Relaxed point defects in Ba2TiHfO6 (Fm-3m)

Each is one defect in a periodic cell, named by the atoms that it adds and removes. Nearby atoms may have rearranged, and its site needn't be the most stable one. Unless it was free, the lattice is the bulk crystal's, which may come from another functional.

One Hf vacancy (Ba12Hf5O36Ti6, charge -4), loosely relaxed in r2SCAN:
59
Lattice="8.1642 4.0821 -4.0821 4.0821 -8.1642 -4.0821 -4.0821 -4.0821 -8.1642" pbc="T T T"
Ba 6.123 -6.128 -14.293
O 2.063 -8.172 -12.289
O 6.079 -8.166 -12.275
O 4.073 -6.16 -12.279
Ti 4.06 -8.182 -12.242
O 8.114 -6.086 -12.238
Hf 4.079 -4.079 -12.247
O 6.114 -4.087 -12.243
Ti 8.147 -4.081 -12.248
O 4.084 -2 -12.218
O 4.072 -8.173 -10.438
O -0.051 -8.152 -10.18
O 0.044 -4.091 -10.235
O 4.072 -4.05 -10.167
O 8.114 -4.089 -10.244
Ba 2.04 -2.034 -10.205
Ba 6.117 -2.037 -10.206
O 4.091 0.01 -10.204
Ba 2.128 -10.109 -10.118
Ba 2.132 -6.227 -10.102
Ba 6.013 -6.225 -10.1
O 1.794 -8.166 -8.163
O 8.208 -6.159 -8.174
O -0.05 -6.149 -8.175
O 4.069 -5.891 -8.156
Hf -0.005 -4.082 -8.166
O 6.079 -4.052 -8.163
Hf 8.16 -4.087 -8.17
O 2.062 -4.039 -8.155
O -0.016 -2.015 -8.21
O 4.068 -2.037 -8.157
O 8.17 -2.043 -8.175
Hf 4.078 0.005 -8.162
O 6.161 -0.027 -8.169
O -2.07 -4.07 -8.127
Ti 4.06 -4.087 -8.146
O 10.241 -4.076 -8.139
Ba 2.13 -6.212 -6.218
Ba 6.027 -6.214 -6.215
O 4.065 -4.038 -6.15
O 8.168 -0.032 -6.164
Ba 6.227 2.145 -6.225
O 0.009 -4.125 -6.099
O 8.15 -4.088 -6.128
Ba 6.117 -2.044 -6.128
O 4.125 0.01 -6.089
Ba 1.947 -1.95 -6.031
O 4.085 -8.153 -5.894
Ti 4.096 -8.144 -4.09
Ti 0.014 -4.075 -4.102
O 2.013 -4.123 -4.094
Hf 4.079 -4.081 -4.082
O 0.006 -2.272 -4.093
O 4.125 -2.013 -4.072
O 2.282 0.002 -4.084
Ti 4.094 0.001 -4.084
O 6.126 0.004 -4.089
O 4.092 -6.148 -4.04
Ba 1.942 -1.937 -2.142

One Ti vacancy (Ba12Hf6O36Ti5, charge -4), loosely relaxed in r2SCAN:
59
Lattice="8.1642 4.0821 -4.0821 4.0821 -8.1642 -4.0821 -4.0821 -4.0821 -8.1642" pbc="T T T"
Ba 6.232 -6.237 -14.403
Ti 4.082 -8.186 -12.267
O 4.101 -6.232 -12.258
Hf 4.105 -4.13 -12.271
O 6.19 -4.134 -12.263
O 4.095 -2.207 -12.261
O 6.084 -8.154 -12.205
O 2.081 -8.118 -12.237
O 8.183 -6.056 -12.192
Ba 1.933 -10.315 -10.325
O 4.066 -8.176 -10.314
O 0.064 -4.076 -10.26
O 8.102 -4.071 -10.263
Ba 2.17 -1.917 -10.333
Ba 6.016 -1.919 -10.331
Ba 2.047 -6.125 -10.207
Ba 6.119 -6.128 -10.205
O 4.097 -4.124 -10.165
O -0.019 -8.108 -10.139
O 4.097 0.014 -10.039
Ti -0.001 -8.161 -8.161
O 1.974 -8.184 -8.213
Hf 4.058 -8.189 -8.213
O 0.065 -6.18 -8.152
O 8.1 -6.177 -8.156
O 4.067 -6.083 -8.204
O -1.859 -4.078 -8.17
Hf 0.068 -4.086 -8.161
O 2.158 -4.07 -8.177
Ti 4.083 -4.083 -8.164
O 6.008 -4.095 -8.154
Hf 8.097 -4.08 -8.168
O 10.023 -4.086 -8.159
O 0.064 -1.989 -8.174
O 8.1 -1.986 -8.178
O 4.097 -2.082 -8.124
Hf 4.106 0.023 -8.116
O 6.191 0.019 -8.116
O 4.067 -8.178 -6.289
O 4.068 -4.041 -6.165
O 8.183 -0.058 -6.191
O 0.062 -4.093 -6.068
O 8.101 -4.089 -6.071
Ba 2.045 -2.038 -6.124
Ba 6.118 -2.04 -6.122
Ba 2.148 -6.245 -5.997
Ba 5.995 -6.249 -5.996
O 4.099 0.011 -6.017
Ba 6.231 2.149 -6.004
O 4.069 -5.957 -4.069
Ti 0.001 -4.087 -4.085
O 1.975 -4.031 -4.066
Hf 4.059 -4.035 -4.058
O -0.019 -2.109 -4.138
O 4.064 -1.934 -4.072
O 2.081 -0.011 -4.125
Ti 4.082 0.02 -4.063
O 6.083 -0.047 -4.093
Ba 1.931 -1.928 -1.926

One Ti vacancy (Ba12Hf6O36Ti5, charge -3, atomic moments summing to 0.9 μB), loosely relaxed in r2SCAN:
59
Lattice="8.1642 4.0821 -4.0821 4.0821 -8.1642 -4.0821 -4.0821 -4.0821 -8.1642" pbc="T T T"
Ba 6.223 -6.226 -14.394
Ti 4.082 -8.194 -12.276
O 4.084 -6.221 -12.263
Hf 4.108 -4.141 -12.263
O 6.185 -4.126 -12.263
O 4.081 -2.196 -12.259
O 6.082 -8.153 -12.21
O 2.082 -8.127 -12.235
O 8.179 -6.061 -12.2
Ba 1.941 -10.31 -10.311
O 4.081 -8.179 -10.305
O 0.058 -4.078 -10.26
O 8.104 -4.077 -10.265
Ba 2.146 -1.926 -10.323
Ba 6.039 -1.937 -10.312
Ba 2.044 -6.127 -10.201
Ba 6.12 -6.121 -10.206
O 4.093 -4.12 -10.167
O -0.015 -8.118 -10.144
O 4.082 0.011 -10.05
Ti 0 -8.166 -8.166
O 1.981 -8.182 -8.205
Hf 4.057 -8.181 -8.226
O 0.063 -6.183 -8.158
O 8.107 -6.178 -8.159
O 4.071 -6.084 -8.201
O -1.856 -4.085 -8.163
Hf 0.077 -4.091 -8.156
O 2.156 -4.069 -8.178
Ti 4.082 -4.083 -8.164
O 6.008 -4.095 -8.153
Hf 8.088 -4.074 -8.173
O 10.021 -4.079 -8.166
O 0.056 -1.986 -8.17
O 8.101 -1.982 -8.171
O 4.093 -2.081 -8.129
Hf 4.109 0.016 -8.103
O 6.185 0.017 -8.124
O 4.083 -8.177 -6.28
O 4.071 -4.046 -6.163
O 8.18 -0.047 -6.186
O 0.061 -4.088 -6.065
O 8.107 -4.087 -6.069
Ba 2.045 -2.044 -6.122
Ba 6.119 -2.038 -6.128
Ba 2.126 -6.228 -6.019
Ba 6.018 -6.239 -6.007
O 4.087 0.014 -6.024
Ba 6.222 2.143 -6.018
O 4.083 -5.969 -4.07
Ti 0 -4.082 -4.081
O 1.979 -4.04 -4.067
Hf 4.055 -4.023 -4.065
O -0.015 -2.103 -4.129
O 4.078 -1.944 -4.067
O 2.084 -0.013 -4.119
Ti 4.082 0.029 -4.053
O 6.082 -0.04 -4.094
Ba 1.942 -1.939 -1.934

One interstitial O atom (Ba12Hf6O37Ti6, charge -2), relaxed in r2SCAN:
61
Lattice="8.1642 4.0821 -4.0821 4.0821 -8.1642 -4.0821 -4.0821 -4.0821 -8.1642" pbc="T T T"
Ba 5.943 -6.124 -14.197
O 2.047 -8.232 -12.262
O 8.146 -6.054 -12.256
O 6.138 -4.109 -12.25
O 4.054 -2.058 -12.269
Ti 4.06 -8.162 -12.224
O 6.055 -8.137 -12.231
O 4.003 -6.196 -12.22
Hf 4.047 -4.029 -12.233
O -0.026 -10.205 -11.186
O 4.063 -8.163 -10.27
O -0.02 -4.071 -10.281
O 8.146 -4.049 -10.271
Ba 2.067 -2.001 -10.262
Ba 6.054 -2.006 -10.263
Ba 2.008 -6.13 -10.238
Ba 6.118 -6.105 -10.212
O 4.06 -4.076 -10.18
O 4.065 -0.168 -10.209
Ba 2.175 -10.196 -10.109
O -0.025 -7.978 -10.121
Ti -0.042 -8.171 -8.253
O 1.981 -8.141 -8.19
O -0.1 -6.109 -8.175
O 4.075 -6.063 -8.191
O 8.222 -6.11 -8.235
O 2.053 -4.069 -8.212
O 6.074 -4.061 -8.205
Hf 8.168 -4.054 -8.224
Hf -0.035 -4.048 -8.209
O -2.125 -3.933 -8.191
O 10.257 -3.929 -8.194
O 4.067 -2.066 -8.189
O 0.03 -1.973 -8.189
O 8.097 -1.965 -8.192
Hf 4.07 0.012 -8.223
O 6.162 0.034 -8.156
Ti 8.157 -0.004 -8.159
Hf 4.083 -8.134 -8.123
Ti 4.065 -4.053 -8.137
Ba 1.864 -6.103 -6.262
Ba 6.285 -6.102 -6.265
O 4.058 -3.896 -6.248
O 8.142 -0.011 -6.191
O 4.07 -8.342 -6.148
O -0.021 -4.06 -6.109
O 8.153 -4.059 -6.104
Ba 2.052 -2.052 -6.124
Ba 6.083 -2.062 -6.131
O 4.073 -0.011 -6.093
Ba 6.134 2.073 -6.108
O 4.074 -6.126 -5.199
Ti 4.067 -7.75 -4.116
Hf 4.062 -4.371 -4.104
O 1.992 -4.153 -4.098
O 0.052 -2.099 -4.109
O 4.062 -1.984 -4.106
Ti 4.086 -0.098 -4.139
O 2.084 0.028 -4.13
O 6.052 -0.023 -4.105
Ba 2.004 -2.033 -2.047

One interstitial Ba atom (Ba13Hf6O36Ti6, charge +2), loosely relaxed in r2SCAN:
61
Lattice="8.1642 4.0821 -4.0821 4.0821 -8.1642 -4.0821 -4.0821 -4.0821 -8.1642" pbc="T T T"
Ba 6.132 -6.126 -14.291
Ba 2.005 -10.221 -12.978
O 6.088 -8.154 -12.28
O 4.141 -6.181 -12.282
O 8.175 -6.132 -12.272
Hf 4.096 -4.094 -12.308
O 6.172 -4.066 -12.262
O 4.024 -2.016 -12.303
Ti 4.161 -8.125 -12.177
Ti 4.011 -0.137 -12.165
O 2.086 -8.002 -12.08
Ba 6.185 -6.102 -10.52
O 4.111 -8.17 -10.283
O -0.085 -3.996 -10.262
O 8.22 -4.048 -10.31
O 4.047 -0.106 -10.253
Ba 2.062 -6.135 -10.215
O 4.045 -4.045 -10.214
Ba 1.948 -2.064 -10.221
Ba 6.158 -2.066 -10.227
O -0.023 -8.128 -10.128
Ba 2.019 -10.25 -9.931
O 8.38 -6.166 -8.409
O 3.964 -6.098 -8.365
O 6.119 -3.929 -8.379
Ti 4.027 -4.029 -8.296
Hf 8.264 -4.007 -8.252
O 2.011 -8.22 -8.182
Hf 4.056 -8.239 -8.2
Ti 0.026 -8.124 -8.195
O 0.075 -6.191 -8.189
O 2.117 -4.103 -8.179
O 10.292 -4.096 -8.204
O 4.039 -2.13 -8.172
O 8.262 -1.994 -8.16
Hf 4.108 -0.071 -8.175
O 6.175 -0.066 -8.198
Hf 0.081 -4.172 -8.125
O -2.054 -4.28 -7.995
O 0.163 -2.035 -8.004
Ba 6.198 -6.157 -7.466
Ba 6.155 -2.15 -6.163
O 8.162 -0.02 -6.187
Ba 6.144 2.003 -6.17
O 4.218 -8.063 -6.099
Ba 2.155 -6.129 -6.15
O 4.201 -4.203 -6.14
O 8.076 -4.212 -6.135
O 0.061 -4.137 -6.055
Ba 2.067 -2.086 -6.138
O 4.145 -0.084 -6.122
O 2.084 -0.198 -4.295
Ti 4.211 -0.116 -4.191
Ti 0.035 -4.117 -4.092
O 1.99 -4.015 -4.068
O -0.04 -2.111 -4.093
O 4.108 -1.992 -4.077
O 6.096 -0.086 -4.105
Hf 4.006 -4.026 -4.04
O 3.907 -6.142 -3.863
Ba 2.041 -1.992 -2.054

One interstitial Ba atom (Ba13Hf6O36Ti6, charge +3, atomic moments summing to 0.9 μB), loosely relaxed in r2SCAN:
61
Lattice="8.1642 4.0821 -4.0821 4.0821 -8.1642 -4.0821 -4.0821 -4.0821 -8.1642" pbc="T T T"
Ba 6.139 -6.117 -14.294
Ba 2.009 -10.229 -12.98
O 6.095 -8.152 -12.276
O 4.146 -6.184 -12.285
O 8.175 -6.132 -12.27
Hf 4.101 -4.09 -12.309
O 6.177 -4.066 -12.263
O 4.029 -2.013 -12.301
Ti 4.191 -8.126 -12.211
Ti 3.994 -0.134 -12.172
O 2.09 -8.028 -12.071
Ba 6.189 -6.102 -10.518
O 4.097 -8.171 -10.288
O -0.084 -3.996 -10.267
O 8.222 -4.049 -10.305
O 4.05 -0.101 -10.256
Ba 2.065 -6.135 -10.226
O 4.05 -4.05 -10.211
Ba 1.958 -2.068 -10.226
Ba 6.153 -2.065 -10.226
O -0.016 -8.128 -10.133
Ba 2.02 -10.256 -9.921
O 8.381 -6.17 -8.398
O 3.949 -6.101 -8.36
O 6.122 -3.944 -8.379
Ti 4.01 -4.029 -8.297
O 2 -8.22 -8.183
Hf 4.036 -8.236 -8.194
Ti 0.022 -8.121 -8.191
O 0.077 -6.189 -8.187
O 2.118 -4.106 -8.176
O 10.288 -4.099 -8.196
Hf 8.266 -4.011 -8.249
O 4.04 -2.135 -8.169
O 8.261 -1.998 -8.16
Hf 4.115 -0.068 -8.177
O 6.179 -0.071 -8.19
Hf 0.089 -4.166 -8.128
O -2.05 -4.262 -7.989
O 0.174 -2.032 -8.015
Ba 6.188 -6.149 -7.473
Ba 6.159 -2.151 -6.163
O 8.167 -0.016 -6.19
Ba 6.138 1.998 -6.162
O 4.21 -8.067 -6.097
Ba 2.154 -6.131 -6.142
O 4.203 -4.201 -6.14
O 8.081 -4.209 -6.118
O 0.064 -4.139 -6.059
Ba 2.054 -2.076 -6.136
O 4.138 -0.085 -6.118
O 2.074 -0.177 -4.304
Ti 4.226 -0.109 -4.187
Ti 0.026 -4.118 -4.094
O 1.986 -4.012 -4.066
O -0.041 -2.111 -4.09
O 4.103 -1.991 -4.083
O 6.102 -0.09 -4.111
Hf 3.991 -4.032 -4.04
O 3.911 -6.146 -3.871
Ba 2.041 -1.979 -2.05

One interstitial Hf atom (Ba12Hf7O36Ti6, charge +4), loosely relaxed in r2SCAN:
61
Lattice="8.1642 4.0821 -4.0821 4.0821 -8.1642 -4.0821 -4.0821 -4.0821 -8.1642" pbc="T T T"
Ba 6.15 -6.132 -14.469
O 8.349 -6.127 -12.459
O 6.089 -8.224 -12.356
Ti 4.121 -8.13 -12.428
O 4.11 -6.172 -12.38
Hf 4.087 -4.079 -12.355
O 6.17 -3.985 -12.385
O 2.13 -8.122 -12.164
Ti 4.069 -0.093 -12.198
O 4.068 -2.054 -12.117
Ba 6.423 -6.073 -11.118
O 8.137 -4.071 -10.305
O 4.089 -0.039 -10.28
Ba 2.021 -10.228 -10.225
O 0.03 -8.086 -10.173
Ba 2.135 -6.102 -10.22
O 0.033 -3.972 -10.225
Ba 6.144 -2.103 -10.243
Ba 2.023 -2.033 -10.213
O 4.462 -7.59 -9.851
O 4.374 -4.549 -9.909
Hf 5.634 -6.152 -8.657
O 7.802 -6.163 -8.355
Ti 0.085 -7.994 -8.287
O 4.104 -2.121 -8.279
O 1.987 -8.121 -8.195
O 0.057 -6.128 -8.2
O 2.099 -4.064 -8.153
Hf 8.154 -4.094 -8.245
Hf 4.197 -0.058 -8.235
O 6.204 -0.08 -8.191
O 10.188 -4.177 -8.133
O -2.076 -4.123 -8.121
Hf 0.009 -4.054 -8.13
O 8.136 -2.044 -8.138
Hf 3.947 -8.338 -7.978
O 6.052 -4.244 -7.997
Ti 3.946 -3.933 -8.031
O 0.015 -1.948 -8.026
O 4.055 -6.117 -7.598
O 8.115 0.035 -6.163
O 8.148 -4.178 -6.087
O 0.025 -4.126 -6.06
O 4.06 -3.899 -6.112
Ba 6.124 -2.037 -6.126
Ba 2.003 -1.913 -6.074
O 4.066 -0.032 -6.123
Ba 6.051 1.97 -6.103
O 4.021 -8.319 -5.962
Ba 2.005 -6.12 -6.036
Ba 6.141 -6.141 -5.726
O 4.063 -6.14 -4.069
Ti 0.006 -4.128 -4.131
Hf 4.068 -4.048 -4.069
O -0.04 -2.124 -4.132
O 1.984 -4.079 -4.048
O 4.026 -1.913 -4.034
Ti 4.108 -0.038 -4.03
O 6.053 0.056 -4.034
O 2.014 0.139 -3.84
Ba 2.051 -2.022 -2.03

One interstitial Ti atom (Ba12Hf6O36Ti7, charge +4), loosely relaxed in r2SCAN:
61
Lattice="8.1642 4.0821 -4.0821 4.0821 -8.1642 -4.0821 -4.0821 -4.0821 -8.1642" pbc="T T T"
Ba 6.094 -6.129 -14.366
O 4.131 -6.144 -12.252
O 8.089 -6.093 -12.272
Ti 8.016 -4.208 -12.279
Hf 4.052 -4.129 -12.317
O 4.039 -1.959 -12.292
O 6.068 -8.182 -12.23
Ti 4.107 -8.12 -12.194
O 6.118 -4.073 -12.241
Ti 4.099 -0.087 -12.173
O 2.168 -8.026 -12.097
O 8.021 -4.176 -10.26
O 4.066 0.02 -10.258
Ba 2.06 -10.174 -10.174
O 4.122 -8.079 -10.164
Ba 6.1 -6.132 -10.174
O 0.074 -4.052 -10.231
Ba 6.026 -2.056 -10.233
Ba 2.027 -2.033 -10.202
O -0.126 -8.173 -10.137
Ba 2.067 -6.045 -10.097
O 4.043 -4.095 -10.129
O 1.954 -8.201 -8.175
O -0.141 -6.145 -8.249
O 8.222 -6.15 -8.164
O -2.115 -4.126 -8.196
O 6.051 -4.109 -8.209
Hf -0.014 -4.038 -8.171
Ti 4.108 -4.01 -8.249
O 10.229 -3.979 -8.177
O 8.06 -1.968 -8.175
Ti 7.94 -0.005 -8.18
Hf 4.05 -8.159 -8.137
Hf 8.134 -4.084 -8.122
O 4.083 -2.092 -8.123
O -0.015 -1.958 -8.106
Hf 3.995 0.003 -8.131
O 6.126 0.047 -8.133
O 2.081 -4.058 -8.045
O 3.95 -6 -7.796
Ba 1.334 -6.32 -6.349
Ba 6.483 -6.156 -6.153
O 8.237 -0.003 -6.222
O 4.482 -4.133 -6.079
O 8.155 -4.054 -6.06
Ba 2.018 -2.066 -6.077
Ba 6.143 -2.019 -6.116
O 4.06 0.021 -6.069
Ba 6.072 2.071 -6.109
O 3.955 -7.793 -5.998
O -0.087 -4.046 -6.04
Ti 3.703 -5.745 -5.744
O 2.472 -4.63 -4.641
O 4.472 -6.081 -4.133
O 4.006 -1.938 -4.055
Ti 4.085 0.047 -4.11
O 6.079 -0.016 -4.115
O 0.052 -2.069 -4.016
O 2.073 0.081 -3.999
Hf 4.267 -3.868 -3.889
Ba 2.022 -1.982 -2.01

One interstitial Ti atom (Ba12Hf6O36Ti7, charge +3, atomic moments summing to 0.9 μB), loosely relaxed in r2SCAN:
61
Lattice="8.1642 4.0821 -4.0821 4.0821 -8.1642 -4.0821 -4.0821 -4.0821 -8.1642" pbc="T T T"
Ba 6.097 -6.104 -14.294
Hf 4.068 -4.101 -12.266
Ti 8.115 -4.11 -12.257
O 2.094 -8.15 -12.233
Ti 4.09 -8.101 -12.207
O 6.081 -8.141 -12.219
O 4.083 -6.15 -12.227
O 8.134 -6.063 -12.239
O 6.138 -4.071 -12.246
O 4.065 -1.96 -12.241
Ti 4.066 -0.078 -12.14
O 4.068 0.024 -10.257
Ba 2.023 -10.191 -10.219
O 4.083 -8.13 -10.239
Ba 2.027 -6.102 -10.163
Ba 6.116 -6.107 -10.174
O 0.056 -4.099 -10.236
O 8.078 -4.097 -10.237
Ba 2.065 -2.024 -10.187
Ba 6.07 -2.024 -10.192
O -0.026 -8.165 -10.144
O 4.069 -4.074 -10.128
Hf 4.068 -8.232 -8.235
O 1.964 -8.144 -8.15
O -0.086 -6.152 -8.182
O 8.221 -6.151 -8.182
Hf 8.15 -4.065 -8.152
O -2.12 -4.038 -8.178
Ti 4.069 -3.973 -8.245
O 10.252 -4.033 -8.181
Hf -0.015 -4.065 -8.15
O 2.092 -4.096 -8.119
O 6.05 -4.097 -8.119
O 4.071 -2.091 -8.142
O 0.057 -1.981 -8.118
O 8.077 -1.978 -8.118
O 6.138 0.032 -8.144
Ti 8.1 0.042 -8.1
Hf 4.059 0.051 -8.117
O 4.07 -6.098 -8.025
O 8.131 0.024 -6.151
O 4.068 -8.022 -6.1
Ba 1.441 -6.103 -6.108
Ti 4.069 -6.107 -6.11
Ba 6.689 -6.115 -6.107
O 4.072 -4.192 -6.121
O -0.086 -4.033 -6.063
O 8.22 -4.035 -6.065
Ba 2.027 -2.051 -6.113
Ba 6.114 -2.043 -6.109
O 4.085 0.011 -6.065
Ba 6.096 2.081 -6.109
O 4.071 -6.117 -4.194
O 1.968 -4.064 -4.072
O 4.086 -1.978 -4.087
O 2.088 0.014 -4.067
Ti 4.105 -0.012 -4.115
O 6.078 0.005 -4.073
Hf 4.056 -3.984 -3.986
O -0.031 -2.072 -4.049
Ba 2.024 -1.999 -2.024

O in place of one Ba atom (Ba11Hf6O37Ti6, charge -2), loosely relaxed in r2SCAN:
60
Lattice="8.1642 4.0821 -4.0821 4.0821 -8.1642 -4.0821 -4.0821 -4.0821 -8.1642" pbc="T T T"
Ba 6.112 -6.104 -14.28
O 8.553 -7.104 -13.962
O 2.125 -8.127 -12.28
O 6.16 -8.126 -12.293
O 4.084 -1.998 -12.287
Ti 4.037 -8.202 -12.219
O 4.1 -6.153 -12.247
Hf 4.102 -4.073 -12.245
O 6.171 -4.053 -12.21
Ti 8.213 -4.13 -12.239
O 8.142 -5.969 -11.918
O 4.125 -0.306 -10.371
O 4.161 -8.118 -10.272
O 0.016 -4.06 -10.256
Ba 2.036 -6.127 -10.182
Ba 6.105 -6.1 -10.175
O 8.178 -3.962 -10.21
Ba 2.026 -2.051 -10.203
Ba 6.182 -2.036 -10.209
O -0.028 -8.155 -10.132
O 4.077 -4.062 -10.146
O -2.092 -4.094 -8.274
Hf 4.043 -8.212 -8.243
O 8.17 -6.16 -8.178
O -0.002 -6.106 -8.181
O 2.084 -4.06 -8.155
O 6.085 -4.069 -8.161
Hf 8.2 -4.056 -8.164
O 10.265 -4.088 -8.182
O 0.078 -1.965 -8.207
O 2.002 -8.1 -8.125
O 4.089 -6.087 -8.148
Ti 4.088 -4.05 -8.14
Hf -0.04 -4.043 -8.12
O 4.095 -2.079 -8.14
O 8.203 -1.987 -8.123
Hf 4.125 0.058 -8.146
O 6.226 -0.082 -8.044
O 4.108 -4.062 -6.162
O 4.082 -8.206 -6.127
Ba 2.031 -6.091 -6.144
Ba 6.14 -6.107 -6.143
O 0.036 -4.115 -6.064
O 8.183 -4.075 -6.077
Ba 2.05 -2.054 -6.113
Ba 6.136 -2.046 -6.104
O 4.093 -0.006 -6.064
O 8.208 0.008 -6.148
Ba 6.152 2.04 -6.124
O 4.04 -6.192 -4.251
Ti 4.142 -8.137 -4.24
O 2.052 -4.081 -4.082
Ti -0.047 -4.047 -4.108
O 0.052 -2.096 -4.056
O 4.108 -2.008 -4.06
O 2.089 -0.005 -4.079
Ti 4.086 -0.011 -4.073
O 6.082 0.004 -4.076
Hf 4.116 -4.152 -4.023
Ba 2.067 -2.071 -2.058

O in place of one Ba atom (Ba11Hf6O37Ti6, charge -4), loosely relaxed in r2SCAN:
60
Lattice="8.1642 4.0821 -4.0821 4.0821 -8.1642 -4.0821 -4.0821 -4.0821 -8.1642" pbc="T T T"
Ba 6.15 -6.14 -14.272
O 2.249 -7.913 -12.507
O 6.14 -8.164 -12.255
O 4.193 -6.141 -12.253
O 4.072 -2.029 -12.264
Ti 4.098 -8.201 -12.216
O 8.095 -6.049 -12.178
Hf 4.104 -4.095 -12.227
O 6.149 -4.044 -12.143
O 1.43 -9.597 -10.815
O 4.162 -8.102 -10.283
O 4.011 -0.077 -10.289
Ba 2.047 -6.131 -10.165
Ba 6.132 -6.141 -10.193
O 0.003 -4.082 -10.224
O 4.055 -4.095 -10.154
O 8.155 -4.073 -10.226
Ba 2.048 -2.062 -10.194
Ba 6.134 -2.016 -10.189
O -0.24 -7.903 -10.013
Ti 0.007 -8.163 -8.17
Hf 4.016 -8.24 -8.225
O 8.138 -6.183 -8.161
O 4.085 -6.114 -8.174
O 10.235 -4.193 -8.213
O -2.112 -4.138 -8.242
O 6.083 -4.104 -8.166
Hf 8.185 -4.111 -8.159
O 4.09 -2.089 -8.158
O 0.08 -1.972 -8.235
O 8.168 -2.029 -8.159
Hf 4.149 0.061 -8.231
O 1.966 -8.09 -8.116
O -0.011 -6.103 -8.08
O 2.075 -4.083 -8.147
Ti 4.086 -4.095 -8.077
Hf -0.066 -4.028 -8.096
O 6.168 -0.057 -8.122
O 4.07 -8.253 -6.153
O 4.129 -4.138 -6.201
Ba 6.128 -2.022 -6.154
Ba 6.134 2.013 -6.161
Ba 6.132 -6.171 -6.122
Ba 2.017 -6.113 -6.143
O 0.063 -4.109 -6.06
O 8.278 -4.082 -6.115
Ba 2.113 -2.1 -6.074
O 4.091 -0.017 -6.086
O 8.165 -0.016 -6.147
O 3.84 -6.323 -4.349
Ti 0.071 -4.072 -4.1
O 0.06 -2.116 -4.068
Ti 4.087 -0.098 -4.074
O 2.072 -0.028 -4.091
O 6.081 -0.009 -4.071
O 1.969 -4.15 -4.023
O 4.128 -1.973 -4.037
Hf 4.472 -4.464 -3.707
Ba 2.016 -2.031 -2.056
Ti 0.007 -0.001 -0.007

O in place of one Ba atom (Ba11Hf6O37Ti6, charge -1, atomic moments summing to 0.9 μB), loosely relaxed in r2SCAN:
60
Lattice="8.1642 4.0821 -4.0821 4.0821 -8.1642 -4.0821 -4.0821 -4.0821 -8.1642" pbc="T T T"
Ba 6.106 -6.088 -14.271
O 9.013 -7.164 -13.949
O 6.156 -8.151 -12.3
O 2.117 -8.128 -12.289
Ti 4.033 -8.21 -12.231
O 4.098 -6.148 -12.242
Hf 4.095 -4.074 -12.242
O 6.16 -4.037 -12.209
O 4.068 -1.963 -12.224
O 8.067 -6.016 -12.064
O 4.159 -8.118 -10.292
O 4.125 0.006 -10.34
Ba 2.031 -6.124 -10.193
Ba 6.104 -6.098 -10.182
O 0.005 -4.063 -10.245
O 8.187 -4.028 -10.22
Ba 2.025 -2.055 -10.185
Ba 6.164 -2.061 -10.201
O -0.046 -8.144 -10.138
O 4.074 -4.065 -10.142
Hf 4.032 -8.219 -8.285
O -2.111 -4.118 -8.267
Ti 0.036 -8.171 -8.185
O 8.168 -6.171 -8.165
O 0.001 -6.137 -8.166
O 4.071 -6.079 -8.17
O 6.087 -4.075 -8.162
Hf 8.191 -4.065 -8.161
O 4.105 -2.05 -8.187
O 0.06 -1.977 -8.213
O 1.989 -8.118 -8.138
O 2.08 -4.058 -8.148
Ti 4.073 -4.077 -8.149
O 10.279 -4.093 -8.15
Hf -0.065 -4.036 -8.105
O 8.201 -2.003 -8.14
O 6.23 -0.108 -7.992
Hf 4.12 0.04 -8.046
O 4.061 -8.19 -6.156
Ba 6.131 -6.107 -6.156
O 4.104 -4.065 -6.168
Ba 2.023 -6.083 -6.147
O 0.012 -4.128 -6.059
O 8.181 -4.081 -6.081
Ba 2.045 -2.063 -6.109
Ba 6.149 -2.059 -6.091
O 4.088 -0.006 -6.058
O 8.215 0.021 -6.136
Ba 6.125 2.043 -6.13
Ti 4.109 -8.141 -4.314
O 4.039 -6.201 -4.201
Ti -0.036 -4.052 -4.098
O 2.038 -4.089 -4.083
O 0.041 -2.098 -4.05
O 4.105 -2.004 -4.058
O 2.083 -0.009 -4.08
O 6.074 0.007 -4.072
Hf 4.117 -4.148 -4.032
Ti 4.077 -0.011 -4.03
Ba 2.067 -2.073 -2.062

O in place of one Ba atom (Ba11Hf6O37Ti6, charge -3, atomic moments summing to 0.9 μB), loosely relaxed in r2SCAN:
60
Lattice="8.1642 4.0821 -4.0821 4.0821 -8.1642 -4.0821 -4.0821 -4.0821 -8.1642" pbc="T T T"
Ba 6.118 -6.157 -14.262
O 2.16 -8.075 -12.342
O 4.088 -2.026 -12.266
Ti 4.06 -8.224 -12.194
O 6.141 -8.172 -12.247
O 4.131 -6.161 -12.239
Hf 4.116 -4.094 -12.24
O 6.178 -4.07 -12.224
O 8.121 -6.051 -12.146
O 0.548 -9.726 -10.71
O 4.15 -8.134 -10.268
O 4.04 -0.114 -10.284
Ba 2.081 -6.113 -10.174
Ba 6.139 -6.137 -10.199
O 0.016 -4.1 -10.231
O 4.104 -4.075 -10.155
O 8.171 -4.072 -10.226
Ba 2.059 -2.056 -10.199
Ba 6.146 -2.036 -10.196
O -0.02 -7.73 -10.032
Ti 0.051 -8.163 -8.179
Hf 4.051 -8.233 -8.195
O 8.186 -6.182 -8.179
O 4.098 -6.105 -8.154
Ti -4.029 -4.077 -8.171
O -2.083 -4.14 -8.204
O 2.102 -4.073 -8.157
O 6.096 -4.102 -8.155
Hf 8.2 -4.096 -8.16
O 10.261 -4.112 -8.183
O 4.117 -2.082 -8.153
O 0.067 -1.986 -8.203
O 8.182 -2.016 -8.154
Hf 4.136 0.055 -8.227
O 1.999 -8.128 -8.113
Hf -0.03 -4.059 -8.103
Ti 4.104 -4.084 -8.097
O 6.213 -0.045 -8.128
O 0.011 -6.103 -8.022
O 4.095 -8.317 -6.152
O 4.119 -4.075 -6.177
O 8.182 -0.017 -6.157
Ba 6.163 -6.163 -6.142
Ba 2.035 -6.131 -6.134
O 8.213 -4.098 -6.091
Ba 2.087 -2.071 -6.103
Ba 6.144 -2.054 -6.119
O 4.116 -0.019 -6.091
Ba 6.146 2.024 -6.138
O 0.101 -4.101 -6.041
O 4.063 -6.304 -4.533
Ti -0.006 -4.062 -4.11
O 0.099 -2.132 -4.076
O 4.118 -1.996 -4.096
Ti 4.103 -0.075 -4.089
O 2.103 -0.016 -4.101
O 6.096 -0.017 -4.072
O 2.094 -4.164 -4.008
Hf 4.186 -4.263 -3.912
Ba 2.034 -2.037 -2.04
